Relaxed crystal structures

CsSeCN (Pnma), relaxed in r2SCAN+rVV10:
{"group": "Pnma", "cell": {"a": 8.088, "b": 6.3, "c": 8.482}, "sites": [["Cs", "4c", 0.1802, 0.25, 0.1147], ["C", "4c", 0.1827, 0.25, 0.5564], ["N", "4c", 0.2968, 0.25, 0.4704], ["Se", "4c", 0.0155, 0.25, 0.6939]]}

Ba(SeCN)2 (C2/c), relaxed in r2SCAN+rVV10:
{"group": "C2/c", "cell": {"a": 10.646, "b": 6.996, "c": 8.459, "beta": 92.47}, "sites": [["Ba", "4e", 0, 0.1005, 0.25], ["N", "8f", 0.058, 0.2235, 0.9419], ["C", "8f", 0.117, 0.3539, 0.8985], ["Se", "8f", 0.2068, 0.5508, 0.8325]]}

CsSeCN (R3m), relaxed in r2SCAN+rVV10:
{"group": "R3m", "cell": {"a": 5.313, "c": 17.445}, "sites": [["Cs", "3a", 0, 0, 0], ["N", "3a", 0, 0, 0.3802], ["C", "3a", 0, 0, 0.4477], ["Se", "3a", 0, 0, 0.5496]]}

Zn(SeCN)2 (I-4), relaxed in r2SCAN+rVV10:
{"group": "I-4", "cell": {"a": 11.14, "c": 4.488}, "sites": [["Zn", "2a", 0, 0, 0], ["Zn", "2d", 0, 0.5, 0.75], ["N", "8g", 0.1371, 0.0475, 0.2385], ["C", "8g", 0.2248, 0.0754, 0.36], ["Se", "8g", 0.3579, 0.1211, 0.5572]]}

CsSeCN (P4mm), relaxed in r2SCAN+rVV10:
{"group": "P4mm", "cell": {"a": 4.412, "c": 6.018}, "sites": [["Cs", "1a", 0, 0, 0], ["N", "1b", 0.5, 0.5, 0.1645], ["C", "1b", 0.5, 0.5, 0.3604], ["Se", "1b", 0.5, 0.5, 0.6564]]}

CsSeCN (P4/nmm), relaxed in r2SCAN+rVV10:
{"group": "P4/nmm", "origin": 1, "cell": {"a": 6.183, "c": 6.049}, "sites": [["Cs", "2a", 0, 0, 0], ["N", "2c", 0, 0.5, 0.1608], ["C", "2c", 0, 0.5, 0.3554], ["Se", "2c", 0, 0.5, 0.6503]]}

Mg(SeCN)2 (C2/m), relaxed in r2SCAN+rVV10:
{"group": "C2/m", "cell": {"a": 10.888, "b": 4.016, "c": 6.261, "beta": 100.42}, "sites": [["Mg", "2a", 0, 0, 0], ["Se", "4i", 0.1049, 0.5, 0.2932], ["C", "4i", 0.2546, 0.5, 0.2131], ["N", "4i", 0.3513, 0.5, 0.1584]]}

TlSeCN (P4/nmm), relaxed in r2SCAN+rVV10:
{"group": "P4/nmm", "origin": 1, "cell": {"a": 5.62, "c": 5.971}, "sites": [["Tl", "2a", 0, 0, 0], ["N", "2c", 0, 0.5, 0.1811], ["C", "2c", 0, 0.5, 0.3784], ["Se", "2c", 0, 0.5, 0.677]]}
